Relaxed structures from a DFT study of the aqueous equilibrium [InCl5(H2O)]²⁻ + Cl⁻ ⇌ [InCl6]³⁻ + H2O

They can include metastable forms and fragments. Learned potentials proposed many of the starting structures.

A dissolved species (6 Cl and 1 In atoms, charge -3, singlet), relaxed in B3LYP-D4 in a continuum of water:
7
pbc="F F F"
In 0 0 0
Cl 1.709 1.604 1.105
Cl -1.709 -1.604 -1.105
Cl -1.948 1.378 1.018
Cl 0.043 -1.504 2.117
Cl 1.948 -1.378 -1.018
Cl -0.042 1.505 -2.117

A dissolved species with 12 outer waters (6 Cl, 24 H, 1 In and 12 O atoms, charge -3, singlet), relaxed in B3LYP-D4 in a continuum of water:
43
pbc="F F F"
In 0.752 -0.019 0.13
Cl 3.2 0.658 0.442
Cl -1.779 -0.628 -0.158
Cl 0.071 1.935 1.671
Cl 0.919 -1.615 2.149
Cl 1.499 -1.944 -1.404
Cl 0.497 1.467 -1.973
O -1.761 3.348 -0.608
H -1.219 2.84 -1.242
H -1.367 3.079 0.243
O -0.531 0.393 6.292
H -0.866 -0.068 7.075
H -0.907 -0.109 5.527
O 4.639 4.458 -2.478
H 3.922 4.131 -1.886
H 4.65 5.417 -2.343
O -2.839 0.882 2.492
H -2.849 0.351 1.672
H -2.016 1.401 2.381
O 1.693 5.483 0.907
H 2.204 6.27 0.666
H 2.028 4.779 0.304
O -1.553 -3.525 1.252
H -0.714 -3.214 1.646
H -1.9 -2.7 0.858
O -0.178 -2.028 -4.192
H 0.423 -1.824 -3.45
H -1.044 -2.16 -3.739
O 0.121 -4.867 -4.081
H 0.077 -3.896 -4.224
H -0.162 -4.967 -3.155
O -0.613 -4.345 -1.244
H -0.983 -4.228 -0.338
H 0.086 -3.659 -1.282
O -2.391 -2.662 -2.62
H -1.854 -3.365 -2.185
H -2.346 -1.932 -1.973
O 2.64 3.503 -0.803
H 1.9 3.103 -1.306
H 2.974 2.734 -0.291
O -1.547 -0.972 4.127
H -2.085 -0.335 3.601
H -0.788 -1.17 3.542

A dissolved species (5 Cl, 2 H, 1 In and 1 O atoms, charge -2, singlet), relaxed in B3LYP-D4 in a continuum of water:
9
pbc="F F F"
In 0.615 -0.373 -0.173
Cl 1.227 2.097 -0.437
Cl -0.479 -2.614 0.305
Cl 1.452 -0.279 2.222
Cl -0.728 -0.231 -2.345
Cl 2.72 -1.288 -1.2
O -1.443 0.589 0.739
H -2.093 0.561 0.016
H -1.27 1.537 0.873

A dissolved species with 12 outer waters (5 Cl, 26 H, 1 In and 13 O atoms, charge -2, singlet), relaxed in B3LYP-D4 in a continuum of water:
45
pbc="F F F"
In 0.461 1.482 -0.268
Cl 1.16 3.686 -1.305
Cl -0.528 -0.642 0.846
Cl 1.498 2.114 1.998
Cl -0.724 0.858 -2.46
Cl 2.61 0.296 -0.955
O -1.453 2.426 0.467
H -2.263 2.259 -0.08
H -1.477 3.375 0.761
O -0.159 -5.243 0.255
H -0.262 -5.461 1.194
H 0.736 -4.814 0.185
O 2.401 -1.758 1.591
H 1.454 -1.512 1.593
H 2.768 -1.142 0.928
O -3.498 1.795 -1.203
H -4.056 1.081 -0.854
H -2.857 1.348 -1.792
O -1.862 -3.258 -0.579
H -1.567 -2.467 -0.089
H -1.273 -3.984 -0.251
O -0.782 -2.342 -2.935
H -1.211 -2.726 -2.13
H -0.857 -1.375 -2.807
O 1.875 -2.512 -2.375
H 2.064 -1.626 -2.002
H 0.908 -2.488 -2.601
O -1.54 4.908 1.508
H -2.001 5.602 1.014
H -0.584 5.171 1.529
O -1.072 1.072 3.615
H -1.295 0.448 2.901
H -0.229 1.454 3.298
O -2.67 3.403 3.648
H -2.293 3.959 2.937
H -2.145 2.573 3.615
O 2.24 -4.017 -0.077
H 2.327 -3.287 0.579
H 2.118 -3.54 -0.933
O 1.161 5.275 1.471
H 1.26 5.029 0.528
H 1.365 4.429 1.917
O 3.451 -3.076 -4.565
H 2.891 -2.878 -3.776
H 3.913 -3.896 -4.337

A dissolved species with 12 outer waters (5 Cl, 24 H, 1 In and 12 O atoms, charge -2, singlet), relaxed in B3LYP-D4 in a continuum of water:
42
pbc="F F F"
In -2.404 -1.397 -0.873
Cl -2.765 -0.924 1.515
Cl -4.916 -1.635 -1.23
Cl -2.293 0.392 -2.57
Cl 0.164 -1.128 -0.485
Cl -2.003 -3.728 -1.544
O 3.513 -0.989 0.425
H 2.69 -1.263 -0.014
H 3.339 -0.045 0.7
O 3.238 -2.426 2.753
H 3.448 -1.915 1.932
H 3.771 -2.013 3.449
O -3.053 3.723 3.23
H -2.465 3.127 2.707
H -2.482 4.083 3.924
O 2.951 1.567 1.092
H 2.246 1.503 1.786
H 2.457 1.766 0.267
O -4.654 -1.256 -4.398
H -4.056 -0.49 -4.388
H -4.854 -1.393 -3.448
O 0.625 -1.464 2.784
H 1.535 -1.843 2.811
H 0.383 -1.467 1.838
O 0.961 1.292 2.964
H 0.849 0.311 2.969
H 0.135 1.62 2.537
O -1.105 2.927 -0.816
H -1.638 2.298 -1.337
H -0.181 2.634 -0.997
O -1.436 2.046 1.747
H -1.854 1.169 1.648
H -1.323 2.38 0.819
O -2.844 -3.383 -4.744
H -3.488 -2.643 -4.668
H -2.556 -3.533 -3.825
O 1.362 1.75 -1.215
H 1.004 0.84 -1.135
H 1.767 1.789 -2.095
O 5.595 -1.039 -1.403
H 4.842 -0.999 -0.767
H 5.495 -0.245 -1.949

A dissolved species with 12 outer waters (6 Cl, 24 H, 1 In and 12 O atoms, charge -3, singlet), relaxed in B3LYP-D4 in a continuum of water:
43
pbc="F F F"
In 0.359 -0.268 0.068
Cl -1.124 1.278 1.475
Cl 0.519 -1.92 2.034
Cl -1.696 -1.682 -0.76
Cl 1.892 -1.787 -1.341
Cl 2.438 1.024 0.877
Cl 0.024 1.292 -1.945
O 3.938 0.229 -2.815
H 3.296 -0.376 -2.39
H 3.632 1.125 -2.543
O 2.919 2.658 -1.857
H 1.99 2.436 -2.068
H 2.984 2.375 -0.924
O -2.037 -0.099 5.495
H -1.3 0.474 5.189
H -2.231 -0.676 4.721
O -4.141 1.528 0.373
H -3.917 1.342 -0.568
H -3.26 1.607 0.789
O -0.541 -0.124 -5.517
H -0.455 -0.853 -4.858
H -0.681 -0.575 -6.362
O -4.212 -1.159 1.205
H -3.527 -1.439 0.566
H -4.32 -0.203 0.995
O -2.48 -1.792 3.316
H -1.612 -1.795 2.865
H -3.119 -1.5 2.625
O 0.016 1.544 4.481
H 0.84 1.012 4.396
H -0.331 1.56 3.566
O 6.327 -0.211 -1.509
H 5.482 -0.054 -1.997
H 6.989 -0.348 -2.203
O 2.268 -0.02 3.934
H 1.757 -0.758 3.543
H 2.553 0.467 3.135
O -3.203 0.793 -2.167
H -2.922 -0.088 -1.846
H -2.349 1.26 -2.234
O -0.303 -2.162 -3.65
H 0.523 -2.057 -3.135
H -0.984 -2.055 -2.959
